Relaxed structures from a DFT study of these cases:
- bulk tetragonal (P4mm) PbTiO3; stress-free
- bulk cubic perovskite SrRuO3; stress-free
- a shorted capacitor of tetragonal (P4mm) PbTiO3 (001) between RuO2-ended SrRuO3(001) electrodes; 21 cation planes thick, ending in PbO, cubic perovskite SrRuO3 strained to fit the film, abrupt single-domain model

They can include metastable forms, forms that only their symmetry keeps from distorting, and reference structures, such as a clean host or a free molecule. Many lattices were held, and may come from another functional. Learned potentials proposed many of the starting structures, and made any amorphous part.

A periodic stack of film and electrode (42 O, 11 Pb, 4 Ru, 3 Sr and 10 Ti atoms), relaxed in r2SCAN+rVV10 with its third lattice vector free:
70
Lattice="3.8785 0 0 0 3.8785 0 0 0 57.0849" pbc="T T T"
Pb 0 0 0.079
O 1.939 0 1.748
O 0 1.939 1.748
Ti 1.939 1.939 2.008
O 1.939 1.939 3.81
Pb 0 0 4.169
O 1.939 0 5.84
O 0 1.939 5.84
Ti 1.939 1.939 6.116
O 1.939 1.939 7.917
Pb 0 0 8.273
O 1.939 0 9.94
O 0 1.939 9.94
Ti 1.939 1.939 10.215
O 1.939 1.939 12.017
Pb 0 0 12.375
O 1.939 0 14.044
O 0 1.939 14.044
Ti 1.939 1.939 14.32
O 1.939 1.939 16.121
Pb 0 0 16.476
O 1.939 0 18.142
O 0 1.939 18.142
Ti 1.939 1.939 18.417
O 1.939 1.939 20.219
Pb 0 0 20.576
O 1.939 0 22.244
O 0 1.939 22.244
Ti 1.939 1.939 22.519
O 1.939 1.939 24.32
Pb 0 0 24.676
O 1.939 0 26.343
O 0 1.939 26.343
Ti 1.939 1.939 26.619
O 1.939 1.939 28.42
Pb 0 0 28.777
O 1.939 0 30.444
O 0 1.939 30.444
Ti 1.939 1.939 30.719
O 1.939 1.939 32.52
Pb 0 0 32.876
O 1.939 0 34.542
O 0 1.939 34.542
Ti 1.939 1.939 34.818
O 1.939 1.939 36.621
Pb 0 0 36.97
O 1.939 0 38.626
O 0 1.939 38.626
Ti 1.939 1.939 38.891
O 1.939 1.939 40.704
Pb 0 0 41.048
O 1.939 0 42.691
O 0 1.939 42.691
Ru 1.939 1.939 42.819
O 1.939 1.939 44.796
Sr 0 0 44.908
O 1.939 0 46.794
O 0 1.939 46.794
Ru 1.939 1.939 46.83
O 1.939 1.939 48.809
Sr 0 0 48.856
O 1.939 0 50.799
O 0 1.939 50.799
Ru 1.939 1.939 50.844
O 1.939 1.939 52.8
Sr 0 0 52.906
O 1.939 0 54.771
O 0 1.939 54.771
Ru 1.939 1.939 54.893
O 1.939 1.939 56.819
